Relaxed structures: Pca21 HfO2(100) on R-3m B(01-12)

1 cell of HfO2(100) on 1 of B(01-12), with [010] along [2-1-10]; the film is strained by +0.0% and −2.4% in the plane and +1.2% along its normal. The learned potential PET-MAD placed the film on the substrate, for up to three pairs of terminations. DFT then relaxed up to 6 Å on each side of the interface, with the rest of the substrate held and the rest of the film rigid, and the same atoms of each slab alone.

The interface (60 B, 14 Hf and 28 O atoms), relaxed in r2SCAN+rVV10:
102
Lattice="4.896 0 0 0 5.0373 0 0 0 50.4" pbc="T T F"
B 2.45 2.429 7.214
B 1.639 3.79 7.565
B 3.258 3.792 7.561
B 0.881 2.325 8.11
B 4.014 2.328 8.106
B 2.448 1.377 8.553
B 2.449 4.796 8.666
B 0.984 3.832 9.156
B 3.911 3.833 9.154
B 1.583 2.267 9.782
B 3.313 2.269 9.781
B 2.447 3.778 10.164
B 4.895 4.814 10.544
B 0.874 1.282 10.932
B 4.024 1.284 10.93
B 1.443 4.736 11.578
B 3.453 4.736 11.578
B 0 3.766 12.027
B 0 2.107 12.167
B 1.443 1.138 12.615
B 3.453 1.138 12.615
B 0.871 4.613 13.275
B 4.025 4.613 13.275
B 0 1.101 13.647
B 2.448 2.114 14.056
B 1.577 3.64 14.427
B 3.319 3.64 14.427
B 1.005 2.078 15.087
B 3.891 2.078 15.087
B 2.448 1.108 15.536
B 2.448 4.487 15.676
B 1.005 3.517 16.125
B 3.891 3.517 16.125
B 1.577 1.955 16.785
B 3.319 1.955 16.785
B 2.448 3.481 17.156
B 0 4.494 17.566
B 0.871 0.982 17.937
B 4.025 0.982 17.937
B 1.443 4.457 18.597
B 3.453 4.457 18.597
B 0 3.488 19.046
B 0 1.828 19.186
B 1.44 0.857 19.643
B 3.451 0.856 19.636
B 0.867 4.332 20.292
B 4.021 4.329 20.285
B 4.888 0.821 20.668
B 2.439 1.829 21.093
B 3.305 3.358 21.427
B 1.572 3.367 21.452
B 0.989 1.807 22.115
B 3.876 1.787 22.122
B 2.44 0.848 22.598
B 2.445 4.246 22.671
B 0.919 3.309 23.121
B 3.97 3.259 23.081
B 3.298 1.744 23.835
B 1.563 1.795 23.791
B 2.49 3.284 24.074
O 0.891 1.25 24.977
O 2.777 3.78 25.413
Hf 4.367 2.458 25.85
Hf 1.876 0.201 26.397
O 2.979 1.747 27.058
O 0.429 3.928 27.151
O 0.538 1.399 27.595
O 2.785 4.392 28.11
Hf 1.785 2.676 28.626
Hf 4.391 0.194 28.947
O 3.422 1.961 29.55
O 0.826 3.947 29.969
O 0.849 1.428 30.22
O 3.442 4.522 30.746
Hf 4.405 2.699 31.263
Hf 1.77 0.181 31.624
O 2.73 2.009 32.141
O 0.428 3.945 32.68
O 0.427 1.427 32.85
O 2.731 4.526 33.39
Hf 1.77 2.699 33.907
Hf 4.405 0.18 34.268
O 3.443 2.005 34.785
O 0.848 3.943 35.324
O 0.851 1.424 35.493
O 3.442 4.522 36.033
Hf 4.405 2.699 36.55
Hf 1.77 0.181 36.912
O 2.73 2.009 37.428
O 0.44 3.953 37.922
O 0.445 1.43 38.223
O 2.76 4.479 38.658
Hf 1.781 2.725 39.222
Hf 4.374 0.183 39.568
O 3.329 1.876 40.163
O 0.76 3.937 40.511
O 0.744 1.415 41.033
O 3.31 4.325 41.299
Hf 4.357 2.755 41.979
Hf 1.82 0.177 42.191
O 3.06 1.581 42.944
O 0.663 3.913 43.126

The strained slab of Pca21 HfO2(100) alone (14 Hf and 28 O atoms), relaxed in r2SCAN+rVV10:
42
Lattice="4.896 0 0 0 5.0373 0 0 0 32" pbc="T T F"
O 0.37 1.25 6.967
O 2.87 3.967 7.165
Hf 4.11 2.551 7.899
Hf 1.57 0.101 8.114
O 2.62 1.673 8.796
O 0.287 3.792 9.053
O 0.266 1.285 9.58
O 2.586 4.277 9.94
Hf 1.552 2.568 10.518
Hf 4.141 0.074 10.87
O 3.173 1.838 11.428
O 0.584 3.82 11.865
O 0.597 1.31 12.166
O 3.192 4.395 12.66
Hf 4.155 2.572 13.176
Hf 1.52 0.054 13.538
O 2.48 1.882 14.055
O 0.178 3.818 14.593
O 0.177 1.3 14.764
O 2.481 4.399 15.303
Hf 1.52 2.572 15.82
Hf 4.155 0.053 16.182
O 3.193 1.878 16.698
O 0.598 3.817 17.238
O 0.601 1.298 17.407
O 3.192 4.395 17.947
Hf 4.155 2.572 18.464
Hf 1.52 0.054 18.825
O 2.48 1.882 19.342
O 0.19 3.827 19.836
O 0.196 1.304 20.137
O 2.51 4.353 20.572
Hf 1.531 2.598 21.136
Hf 4.124 0.057 21.482
O 3.079 1.749 22.077
O 0.51 3.811 22.424
O 0.494 1.288 22.946
O 3.06 4.198 23.212
Hf 4.107 2.628 23.893
Hf 1.57 0.051 24.104
O 2.81 1.454 24.858
O 0.413 3.787 25.04
